Relaxed structures from a DFT study of these cases:
- an N vacancy with added O near the interface of SiO2 on the polar faces of GaN
- an N vacancy near the interface of SiO2 on the polar faces of GaN

They can include metastable forms and reference structures, such as a clean host or a free molecule. Learned potentials proposed many of the starting structures, and made any amorphous part.

A periodic cell (Ga79H6N74O74Si33, net moment 1 μB), relaxed in HSE06:
266
Lattice="11.4786 0 0 -0.4415 11.4701 0 0.483 -0.349 25.1699" pbc="T T T"
N 2.303 8.854 0.441
N 8.457 7.209 0.515
N 4.591 11.12 0.611
N 9.379 4.189 0.706
N 6.246 4.884 0.749
N 3.222 5.737 0.718
N 0.117 6.485 0.722
N 5.41 8.016 0.694
N 1.887 0.464 0.849
N 10.707 9.567 0.83
N 10.309 1.194 0.912
N 7.194 1.93 0.905
N 1.007 3.472 0.854
N 7.717 10.358 0.856
N 4.107 2.724 0.968
Ga 4.071 9.353 1.22
Ga 8.01 5.437 1.268
Ga 1.88 7.067 1.266
Ga 10.253 7.739 1.258
Ga 7.196 8.551 1.329
Ga 1.027 10.092 1.316
Ga 6.754 0.118 1.391
Ga 3.715 0.887 1.356
Ga 8.974 2.437 1.441
Ga 2.761 3.998 1.436
Ga 11.121 4.744 1.366
Ga 4.996 6.206 1.372
Ga 0.561 1.706 1.501
Ga 5.875 3.189 1.527
Ga 9.453 10.893 1.496
N 1.894 7.046 3.247
N 10.247 7.775 3.248
N 4.087 9.317 3.217
N 6.748 0.121 3.347
N 3.673 0.89 3.331
N 11.142 4.724 3.323
N 8.055 5.496 3.259
N 4.982 6.255 3.311
N 7.187 8.535 3.28
N 1.018 10.07 3.277
N 0.579 1.677 3.42
N 8.947 2.439 3.392
N 5.863 3.191 3.44
N 2.762 3.978 3.368
N 9.415 10.845 3.419
Ga 3.212 5.77 3.945
Ga 0.118 6.522 3.902
Ga 8.502 7.26 3.936
Ga 5.409 8.049 3.917
Ga 2.344 8.815 3.925
Ga 10.74 9.541 3.944
Ga 1.907 0.375 3.963
Ga 10.285 1.17 4.023
Ga 7.186 1.9 4.009
Ga 4.078 2.678 4
Ga 0.996 3.473 3.995
Ga 9.371 4.24 3.962
Ga 6.31 4.997 3.978
Ga 7.631 10.315 3.968
Ga 4.539 11.078 3.956
N 1.891 0.372 5.914
N 7.17 1.91 5.944
N 4.071 2.685 5.948
N 0.993 3.456 5.925
N 9.367 4.239 5.915
N 6.3 4.997 5.926
N 3.225 5.756 5.889
N 0.125 6.516 5.877
N 8.502 7.27 5.906
N 5.422 8.043 5.884
N 2.346 8.821 5.881
N 10.745 9.549 5.897
N 7.632 10.316 5.923
N 4.541 11.083 5.913
N 10.282 1.157 5.969
Ga 8.935 2.443 6.533
Ga 5.85 3.209 6.548
Ga 11.146 4.724 6.525
Ga 1.909 7.035 6.502
Ga 10.272 7.785 6.524
Ga 9.412 10.811 6.538
Ga 6.746 0.12 6.562
Ga 3.649 0.881 6.553
Ga 0.594 1.664 6.56
Ga 2.748 3.988 6.551
Ga 8.047 5.498 6.58
Ga 4.978 6.269 6.568
Ga 7.176 8.543 6.558
Ga 4.108 9.304 6.564
Ga 1.017 10.071 6.572
N 1.93 7.038 8.425
N 6.758 0.123 8.512
N 3.64 0.881 8.499
N 0.603 1.656 8.516
N 8.918 2.444 8.462
N 5.837 3.219 8.495
N 2.715 3.997 8.491
N 11.137 4.703 8.471
N 4.984 6.266 8.525
N 10.262 7.785 8.494
N 7.191 8.545 8.533
N 4.128 9.297 8.514
N 1.015 10.073 8.544
N 9.435 10.796 8.488
N 8.028 5.497 8.566
Ga 10.267 1.159 9.002
Ga 0.171 6.507 8.985
Ga 7.153 1.932 9.114
Ga 4.043 2.706 9.052
Ga 9.374 4.205 9.118
Ga 8.506 7.277 9.103
Ga 7.669 10.335 9.146
Ga 4.535 11.088 9.144
Ga 1.905 0.376 9.214
Ga 0.977 3.444 9.176
Ga 6.242 4.976 9.228
Ga 3.213 5.762 9.168
Ga 5.434 8.029 9.229
Ga 2.36 8.79 9.164
Ga 10.753 9.536 9.2
N 0.218 6.5 10.849
N 10.229 1.167 10.879
N 3.974 2.743 10.937
N 7.126 1.954 11.058
N 9.355 4.205 11.069
N 3.23 5.749 11.092
O 8.534 7.261 11.145
N 2.379 8.785 11.075
N 7.741 10.351 11.092
N 4.535 11.134 11.08
N 0.887 3.417 11.203
N 6.207 4.941 11.243
N 5.511 8.012 11.192
N 1.914 0.385 11.268
N 10.77 9.464 11.251
Ga 8.918 2.386 11.642
Ga 11.109 4.836 11.587
Ga 6.765 0.153 11.658
Ga 3.747 1.008 11.687
Ga 0.433 1.555 11.69
Ga 5.703 3.092 11.715
Ga 10.417 7.602 11.691
Ga 9.529 10.897 11.678
Ga 2.715 3.987 11.782
Ga 7.988 5.358 11.771
Ga 1.917 7.011 11.761
Ga 7.167 8.68 11.891
Ga 4.113 9.335 11.873
Ga 1.126 10.003 11.913
Ga 4.91 6.282 11.953
O 10.572 6.122 13.02
O 10.944 0.335 13.17
O 4.889 2.077 13.203
H 2.706 3.922 13.311
H 1.646 6.902 13.269
O 6.717 -0.101 13.414
O 8.956 2.024 13.415
O 8.152 5.444 13.546
O 7.464 8.984 13.654
O 1.423 9.756 13.681
O 4.789 6.394 13.782
Si 9.826 0.955 14.241
Si 9.582 5.648 14.239
Si 7.094 10.4 14.385
Si 4.952 2.436 14.806
O 8.51 11.158 14.765
O 6.053 3.648 14.893
O 10.129 4.294 14.904
Si 2.365 9.491 14.949
O 3.128 8.068 14.959
O 3.51 10.649 15.005
Si 3.93 6.681 15.119
O 3.501 2.918 15.334
O 2.829 5.487 15.314
O 9.622 6.858 15.303
O 10.59 1.727 15.436
O 5.418 1.202 15.725
O 0.966 3.552 15.653
O 6.097 10.253 15.663
Si 10.881 3.254 15.897
Si 2.487 4.034 15.921
O 7.392 5.823 16.049
Si 4.734 11.083 15.971
Si 6.771 4.307 16.186
O 1.503 9.568 16.305
O 4.801 6.775 16.529
Si 8.514 6.947 16.468
O 7.891 3.278 16.712
O 8.165 8.517 16.689
O 10.476 9.865 16.87
O 5.625 4.441 17.323
O 10.337 3.396 17.433
O 2.597 4.123 17.508
Si 0.473 9.586 17.513
Si 9.003 9.65 17.51
O 4.292 10.807 17.5
O 8.087 10.968 17.701
Si 5.267 5.937 17.856
O 9.115 6.472 17.888
Si 8.824 3.207 18.041
O 0.51 8.161 18.306
O 0.887 10.787 18.536
O 6.598 6.428 18.693
O 8.608 1.82 18.821
Si 2.74 4.865 18.915
O 4.051 5.824 18.906
Si 4.9 -0.178 19.032
Si 8.019 0.329 19.01
O 9.367 9.205 19.028
O 8.354 4.359 19.089
Si 8.129 5.966 19.073
O 6.432 0.302 19.188
O 1.455 5.799 19.22
O 3.992 1.144 19.279
Si 0.984 7.3 19.597
O 2.916 3.648 19.942
O 4.045 10.04 20.005
Si 1.199 -0.141 20.062
O 2.261 8.054 20.234
O 1.645 1.401 20.271
Si 3.128 2.091 20.279
Si 9.436 10.109 20.376
O 8.168 11.101 20.353
O 8.595 6.614 20.466
O 10.709 11.087 20.511
O 11.225 7.141 20.653
Si 2.88 9.374 20.934
O 1.706 10.477 21.046
Si 9.763 7.364 21.301
O 9.467 8.948 21.484
O 3.956 2.183 21.66
O 5.351 0.042 22.348
O 3.246 8.921 22.457
Si 4.826 1.478 22.804
O 9.653 6.758 22.824
O 5.727 8.959 23.421
O 4.934 4.496 23.498
O 11.06 4.599 23.55
O 1.139 7.641 23.518
O 6.032 2.249 23.572
O 9.79 2.235 23.623
O 8.367 4.415 23.644
O 2.337 5.04 23.566
O 1.118 1.174 23.742
O 6.974 6.565 23.661
O 7.787 -0.25 23.824
O 4.273 6.919 23.814
O 8.313 8.634 23.844
Si 2.305 8.694 23.778
O 9.905 10.649 23.844
Ga 5.601 10.7 23.788
O 3.694 1.04 23.949
Ga 0.774 5.894 23.931
Si 8.526 7.05 23.946
O 1.664 10.195 23.875
Ga 6.606 4.006 23.966
Ga 10.853 0.89 24.107
Si 9.795 3.771 24.052
Si 3.783 5.387 24.092
Si 5.737 7.559 24.095
Si 2.316 0.274 24.261
Si 8.442 10.165 24.259
H 1.499 3.068 25.003
H 11.132 9.338 24.986
H 7.649 1.546 25.051
H 4.672 2.391 25.124

A periodic cell (Ga79H6N74O74Si33, net moment 1 μB), relaxed in HSE06:
266
Lattice="11.4786 0 0 -0.4415 11.4701 0 0.483 -0.349 25.1699" pbc="T T T"
N 2.296 8.877 0.441
N 8.453 7.235 0.509
N 4.587 11.141 0.607
N 9.372 4.214 0.704
N 6.24 4.91 0.746
N 3.215 5.762 0.72
N 0.11 6.509 0.721
N 5.405 8.039 0.694
N 10.704 9.593 0.827
N 7.714 10.376 0.845
N 1.884 0.49 0.851
N 10.305 1.218 0.909
N 7.188 1.954 0.898
N 1.002 3.5 0.852
N 4.101 2.752 0.965
Ga 4.066 9.376 1.218
Ga 3.714 0.913 1.349
Ga 8.005 5.463 1.262
Ga 1.872 7.091 1.264
Ga 10.247 7.766 1.253
Ga 7.192 8.573 1.324
Ga 1.023 10.118 1.317
Ga 6.752 0.141 1.38
Ga 8.967 2.463 1.434
Ga 2.755 4.026 1.438
Ga 11.114 4.77 1.362
Ga 4.989 6.23 1.372
Ga 0.556 1.735 1.494
Ga 5.87 3.215 1.521
Ga 9.447 10.918 1.488
N 1.887 7.077 3.246
N 10.24 7.807 3.242
N 4.081 9.347 3.218
N 6.742 0.152 3.339
N 3.672 0.923 3.327
N 11.136 4.757 3.318
N 8.048 5.529 3.255
N 4.974 6.287 3.313
N 7.179 8.565 3.278
N 1.014 10.1 3.278
N 0.575 1.712 3.413
N 8.941 2.472 3.385
N 5.859 3.224 3.434
N 2.757 4.012 3.371
N 9.408 10.876 3.411
Ga 3.203 5.806 3.949
Ga 0.11 6.555 3.899
Ga 8.498 7.293 3.933
Ga 5.402 8.08 3.917
Ga 2.338 8.843 3.928
Ga 10.732 9.572 3.939
Ga 1.904 0.41 3.951
Ga 10.279 1.203 4.009
Ga 7.18 1.932 4
Ga 4.075 2.712 3.995
Ga 0.988 3.509 3.993
Ga 9.366 4.274 3.958
Ga 6.304 5.029 3.974
Ga 7.625 10.347 3.959
Ga 4.535 11.11 3.952
N 1.889 0.415 5.9
N 7.164 1.947 5.936
N 4.071 2.726 5.943
N 0.985 3.5 5.924
N 9.365 4.28 5.91
N 6.293 5.035 5.923
N 3.212 5.801 5.897
N 0.114 6.557 5.87
N 8.496 7.309 5.901
N 5.413 8.079 5.891
N 2.34 8.849 5.89
N 10.737 9.587 5.892
N 7.622 10.354 5.913
N 4.535 11.118 5.916
N 10.276 1.198 5.952
Ga 3.643 0.926 6.54
Ga 0.586 1.703 6.543
Ga 8.931 2.485 6.52
Ga 5.851 3.248 6.546
Ga 2.743 4.026 6.543
Ga 11.141 4.774 6.535
Ga 1.881 7.065 6.521
Ga 10.267 7.821 6.531
Ga 7.172 8.582 6.549
Ga 1.012 10.115 6.55
Ga 9.403 10.855 6.52
Ga 6.745 0.162 6.554
Ga 8.043 5.537 6.577
Ga 4.969 6.301 6.567
Ga 4.099 9.34 6.562
N 8.913 2.489 8.446
N 6.755 0.171 8.513
N 3.641 0.935 8.49
N 0.6 1.694 8.493
N 5.845 3.263 8.495
N 2.718 4.041 8.478
N 11.137 4.764 8.479
N 4.973 6.299 8.534
N 1.883 7.068 8.459
N 10.248 7.837 8.493
N 7.179 8.591 8.525
N 4.114 9.342 8.538
N 1.02 10.128 8.513
N 9.416 10.852 8.463
N 8.024 5.54 8.551
Ga 10.262 1.21 8.987
Ga 4.048 2.761 9.046
Ga 7.163 1.981 9.119
Ga 9.376 4.248 9.115
Ga 0.115 6.561 9.089
Ga 8.498 7.318 9.113
Ga 2.315 8.826 9.13
Ga 7.667 10.378 9.141
Ga 4.537 11.162 9.108
Ga 1.905 0.427 9.2
Ga 0.975 3.487 9.154
Ga 6.255 5.016 9.235
Ga 3.19 5.801 9.174
Ga 5.441 8.053 9.192
Ga 10.746 9.603 9.164
N 10.228 1.239 10.863
N 4.002 2.799 10.927
N 9.357 4.237 11.039
N 0.109 6.574 10.978
N 7.129 1.986 11.072
N 0.916 3.439 11.13
N 3.194 5.799 11.097
O 8.4 7.301 11.086
N 2.353 8.828 11.072
N 10.812 9.623 11.133
N 7.742 10.389 11.092
N 4.53 11.178 11.089
N 5.462 8.077 11.215
N 1.946 0.45 11.258
N 6.226 4.997 11.264
Ga 4.1 9.373 11.452
Ga 0.446 1.611 11.649
Ga 9.543 10.967 11.637
Ga 6.792 0.191 11.68
Ga 3.753 1.089 11.716
Ga 8.928 2.446 11.657
Ga 5.719 3.146 11.716
Ga 11.124 4.812 11.653
Ga 2.699 4.017 11.765
Ga 8.036 5.428 11.766
Ga 1.852 7.03 11.805
Ga 10.401 7.828 11.883
Ga 7.201 8.69 11.875
Ga 1.1 10.093 11.893
Ga 4.882 6.289 11.958
O 10.967 0.339 13.14
O 4.878 2.072 13.189
H 2.71 3.926 13.29
H 1.707 7.013 13.322
O 6.64 -0.145 13.415
O 8.986 2.014 13.42
O 11.11 5.301 13.39
O 8.436 5.453 13.492
O 1.49 9.774 13.632
O 7.354 8.947 13.657
O 4.777 6.35 13.78
Si 9.849 0.922 14.231
Si 9.818 5.391 14.321
Si 7.064 10.378 14.379
O 8.501 11.117 14.687
Si 4.939 2.431 14.802
O 6.098 3.587 14.888
O 3.169 8.062 14.915
Si 2.382 9.474 14.926
O 3.548 10.613 14.945
Si 3.918 6.645 15.119
O 3.476 2.931 15.281
O 9.866 4.104 15.287
O 2.783 5.481 15.321
O 9.81 6.698 15.306
O 10.625 1.593 15.474
O 5.369 1.192 15.729
O 0.909 3.515 15.741
O 6.108 10.268 15.694
Si 2.444 4.015 15.915
O 7.478 5.724 16.016
Si 4.721 11.07 15.966
Si 10.85 3.098 16.052
Si 6.828 4.228 16.198
O 1.521 9.539 16.276
Si 8.647 6.817 16.416
O 4.804 6.738 16.515
O 8.276 8.396 16.623
O 7.853 3.151 16.818
O 10.505 9.839 16.87
O 5.64 4.406 17.287
O 2.651 4.071 17.493
Si 0.503 9.561 17.5
Si 9.033 9.554 17.486
O 4.217 10.775 17.472
O 10.348 3.121 17.61
O 8.096 10.861 17.7
Si 5.294 5.893 17.834
O 9.168 6.357 17.879
Si 8.797 3.074 18.14
O 0.549 8.145 18.309
O 0.931 10.77 18.508
O 6.634 6.371 18.663
O 8.523 1.704 18.928
Si 2.766 4.826 18.893
O 4.084 5.777 18.896
Si 4.851 -0.236 19.012
Si 7.987 0.191 19.019
O 9.388 9.1 19.006
O 8.36 4.283 19.141
Si 8.158 5.893 19.059
O 6.401 0.151 19.161
O 1.475 5.76 19.163
O 3.998 1.118 19.275
Si 0.998 7.245 19.583
O 2.901 3.615 19.933
Si 1.183 -0.18 20.036
O 3.976 10 19.991
O 1.655 1.349 20.284
Si 3.127 2.062 20.273
O 2.266 7.972 20.267
Si 9.444 10.025 20.341
O 8.123 10.94 20.355
O 10.671 11.071 20.419
O 8.608 6.569 20.451
O 11.24 7.047 20.634
Si 2.837 9.325 20.937
O 1.627 10.39 21.037
Si 9.785 7.303 21.284
O 9.544 8.894 21.469
O 3.956 2.18 21.652
O 5.347 0.049 22.344
O 3.232 8.924 22.468
Si 4.828 1.487 22.8
O 9.652 6.735 22.823
O 5.731 8.974 23.418
O 4.921 4.502 23.506
O 1.115 7.668 23.53
O 6.033 2.262 23.564
O 9.781 2.251 23.625
O 8.36 4.426 23.643
O 11.064 4.604 23.554
O 2.33 5.068 23.566
O 1.118 1.201 23.744
O 6.974 6.584 23.662
O 7.786 -0.232 23.819
O 4.277 6.933 23.814
Si 2.287 8.715 23.786
O 8.329 8.653 23.819
Ga 5.602 10.713 23.782
O 9.907 10.671 23.837
O 3.696 1.056 23.949
Ga 0.763 5.915 23.929
Si 8.529 7.068 23.936
O 1.657 10.22 23.877
Ga 6.599 4.021 23.96
Ga 10.852 0.912 24.102
Si 9.789 3.788 24.05
Si 3.778 5.406 24.093
Si 5.737 7.576 24.094
Si 8.444 10.183 24.246
Si 2.314 0.298 24.262
H 7.644 1.571 25.044
H 1.496 3.099 25
H 11.132 9.365 24.982
H 4.659 2.422 25.121
